Relaxed surfaces of FeCo3 (Pm-3m)

Miller indices refer to the conventional cell with roughly a = 3.5 Å. A slab's termination, or an adsorbate's site, needn't be the most stable one. Unless it was free, the lattice is the bulk crystal's, which may come from another functional.

A (111) slab (12 Co and 4 Fe atoms, net moment 30.9 μB), relaxed in RPBE:
16
Lattice="5.0638 0 0 2.5319 4.3854 0 0 0 20.3418" pbc="T T F"
Fe 0 0 7.06
Co 2.532 0.005 7.12
Co 1.27 2.19 7.12
Co 3.793 2.19 7.12
Co 1.262 0.728 9.119
Co 3.802 0.728 9.119
Co 2.532 2.928 9.119
Fe 5.064 2.924 9.191
Fe 2.532 1.462 11.15
Co 5.064 1.457 11.223
Co 3.794 3.657 11.223
Co 6.334 3.657 11.223
Co 3.802 2.195 13.222
Co 6.325 2.195 13.222
Co 5.064 4.38 13.222
Fe 0 0 13.282

A (111) slab with H added as an adsorbate (12 Co, 4 Fe and 1 H atoms, net moment 31.7 μB), relaxed in RPBE with the first 8 atoms held:
17
Lattice="5.0638 0 0 2.5319 4.3854 0 0 0 20.3418" pbc="T T F"
Fe 0 0 5.81
Co 2.532 0.005 5.87
Co 1.27 2.19 5.87
Co 3.793 2.19 5.87
Co 1.262 0.728 7.869
Co 3.802 0.728 7.869
Co 2.532 2.928 7.869
Fe 5.064 2.924 7.941
Fe 2.532 1.462 9.943
Co 5.064 1.457 9.968
Co 3.794 3.657 9.968
Co 6.333 3.657 9.968
Fe 0 0 12.012
Co 2.532 0.006 11.994
Co 1.271 2.19 11.994
Co 3.792 2.19 11.994
H 5.064 2.924 12.936

A (111) slab with H added as an adsorbate (12 Co, 4 Fe and 1 H atoms, net moment 31.8 μB), relaxed in RPBE with the first 8 atoms held:
17
Lattice="5.0638 0 0 2.5319 4.3854 0 0 0 20.3418" pbc="T T F"
Fe 0 0 5.81
Co 2.532 0.005 5.87
Co 1.27 2.19 5.87
Co 3.793 2.19 5.87
Co 1.262 0.728 7.869
Co 3.802 0.728 7.869
Co 2.532 2.928 7.869
Fe 5.064 2.924 7.941
Fe 2.532 1.462 9.906
Co 5.068 1.461 9.972
Co 3.799 3.659 9.972
Co 6.338 3.659 10.004
Co 3.81 2.2 11.958
Co 6.327 2.21 12.007
Co 5.078 4.374 12.007
Fe 7.591 4.383 12.039
H 1.339 0.773 12.97

A (111) slab with H added as an adsorbate (12 Co, 4 Fe and 1 H atoms, net moment 31.8 μB), relaxed in RPBE with the first 8 atoms held:
17
Lattice="5.0638 0 0 2.5319 4.3854 0 0 0 20.3418" pbc="T T F"
Fe 0 0 5.81
Co 2.532 0.005 5.87
Co 1.27 2.19 5.87
Co 3.793 2.19 5.87
Co 1.262 0.728 7.869
Co 3.802 0.728 7.869
Co 2.532 2.928 7.869
Fe 5.064 2.924 7.941
Fe 2.532 1.462 9.9
Co 5.064 1.463 9.983
Co 3.799 3.654 9.983
Co 6.329 3.654 9.983
Fe 0 0 12.036
Co 3.812 2.201 11.998
Co 6.315 2.201 11.998
Co 5.064 4.369 11.998
H 2.532 1.462 12.951

A (111) slab with OH added as an adsorbate (12 Co, 4 Fe, 1 H and 1 O atoms, net moment 31.6 μB), relaxed in RPBE with the first 8 atoms held:
18
Lattice="5.0638 0 0 2.5319 4.3854 0 0 0 20.3418" pbc="T T F"
Fe 0 0 5.81
Co 2.532 0.005 5.87
Co 1.27 2.19 5.87
Co 3.793 2.19 5.87
Co 1.262 0.728 7.869
Co 3.802 0.728 7.869
Co 2.532 2.928 7.869
Fe 5.064 2.924 7.941
Fe 2.532 1.483 9.899
Co 5.064 1.46 9.995
Co 3.783 3.652 9.963
Co 6.344 3.652 9.963
Co 5.064 4.372 11.872
Co 1.315 2.214 12.029
Co 3.749 2.214 12.029
Fe 2.532 4.363 12.074
O 5.064 1.498 13.42
H 5.064 1.63 14.379

A (111) slab with OH added as an adsorbate (12 Co, 4 Fe, 1 H and 1 O atoms, net moment 31.8 μB), relaxed in RPBE with the first 8 atoms held:
18
Lattice="5.0638 0 0 2.5319 4.3854 0 0 0 20.3418" pbc="T T F"
Fe 0 0 5.81
Co 2.532 0.005 5.87
Co 1.27 2.19 5.87
Co 3.793 2.19 5.87
Co 1.262 0.728 7.869
Co 3.802 0.728 7.869
Co 2.532 2.928 7.869
Fe 5.064 2.924 7.941
Fe 2.551 1.465 9.887
Co 5.052 1.446 9.996
Co 3.784 3.647 10.01
Co 6.361 3.674 9.954
Co 1.306 2.213 11.863
Co 5.024 4.337 11.901
Co 3.769 2.161 12.083
Fe 2.55 4.383 12.164
O 4.345 1.04 13.669
H 4.966 1.467 14.284
